Relaxed crystal structures

Y2PdSn6 (Cmmm), relaxed in r2SCAN:
{"group": "Cmmm", "cell": {"a": 4.376, "b": 23.092, "c": 4.454}, "sites": [["Y", "4i", 0, 0.1779, 0], ["Pd", "2c", 0.5, 0, 0.5], ["Sn", "4i", 0, 0.4283, 0], ["Sn", "4j", 0, 0.0736, 0.5], ["Sn", "4j", 0, 0.2932, 0.5]]}

Y2PtSi6 (Cmce), relaxed in r2SCAN:
{"group": "Cmce", "cell": {"a": 7.904, "b": 7.787, "c": 21.35}, "sites": [["Y", "16g", 0.2498, 0.3753, 0.0804], ["Pt", "8f", 0, 0.1249, 0.1433], ["Si", "16g", 0.2792, 0.1249, 0.195], ["Si", "8f", 0, 0.1258, 0.0299], ["Si", "8f", 0, 0.1245, 0.4664], ["Si", "8f", 0, 0.4054, 0.1951], ["Si", "8f", 0, 0.3443, 0.305]]}

Sc2NiSi6 (Cmmm), relaxed in r2SCAN:
{"group": "Cmmm", "cell": {"a": 3.696, "b": 20.119, "c": 3.754}, "sites": [["Sc", "4i", 0, 0.1744, 0], ["Ni", "2c", 0.5, 0, 0.5], ["Si", "4i", 0, 0.4309, 0], ["Si", "4j", 0, 0.0701, 0.5], ["Si", "4j", 0, 0.2868, 0.5]]}

Sc2PtGe6 (Cmmm), relaxed in r2SCAN:
{"group": "Cmmm", "cell": {"a": 3.862, "b": 21.553, "c": 3.938}, "sites": [["Sc", "4i", 0, 0.1784, 0], ["Pt", "2c", 0.5, 0, 0.5], ["Ge", "4i", 0, 0.4218, 0], ["Ge", "4j", 0, 0.0795, 0.5], ["Ge", "4j", 0, 0.2885, 0.5]]}

Y2NiSn6 (Cmmm), relaxed in r2SCAN:
{"group": "Cmmm", "cell": {"a": 4.33, "b": 22.901, "c": 4.396}, "sites": [["Y", "4i", 0, 0.1752, 0], ["Ni", "2c", 0.5, 0, 0.5], ["Sn", "4i", 0, 0.4323, 0], ["Sn", "4j", 0, 0.0685, 0.5], ["Sn", "4j", 0, 0.2932, 0.5]]}

Sc2NiGe6 (Cmmm), relaxed in r2SCAN:
{"group": "Cmmm", "cell": {"a": 3.828, "b": 20.8, "c": 3.911}, "sites": [["Sc", "4i", 0, 0.1754, 0], ["Ni", "2c", 0.5, 0, 0.5], ["Ge", "4i", 0, 0.4303, 0], ["Ge", "4j", 0, 0.0719, 0.5], ["Ge", "4j", 0, 0.29, 0.5]]}

Sc2NiGe6 (C2/m), relaxed in r2SCAN:
{"group": "C2/m", "cell": {"a": 7.767, "b": 7.816, "c": 10.504, "beta": 100.55}, "sites": [["Sc", "8j", 0.0845, 0.2478, 0.3397], ["Ni", "4i", 0.1958, 0, 0.7801], ["Ge", "4i", 0.0506, 0, 0.1217], ["Ge", "4i", 0.1479, 0, 0.5616], ["Ge", "4i", 0.3592, 0, 0.4096], ["Ge", "4i", 0.4901, 0, 0.8789], ["Ge", "8j", 0.22, 0.2694, 0.8792]]}
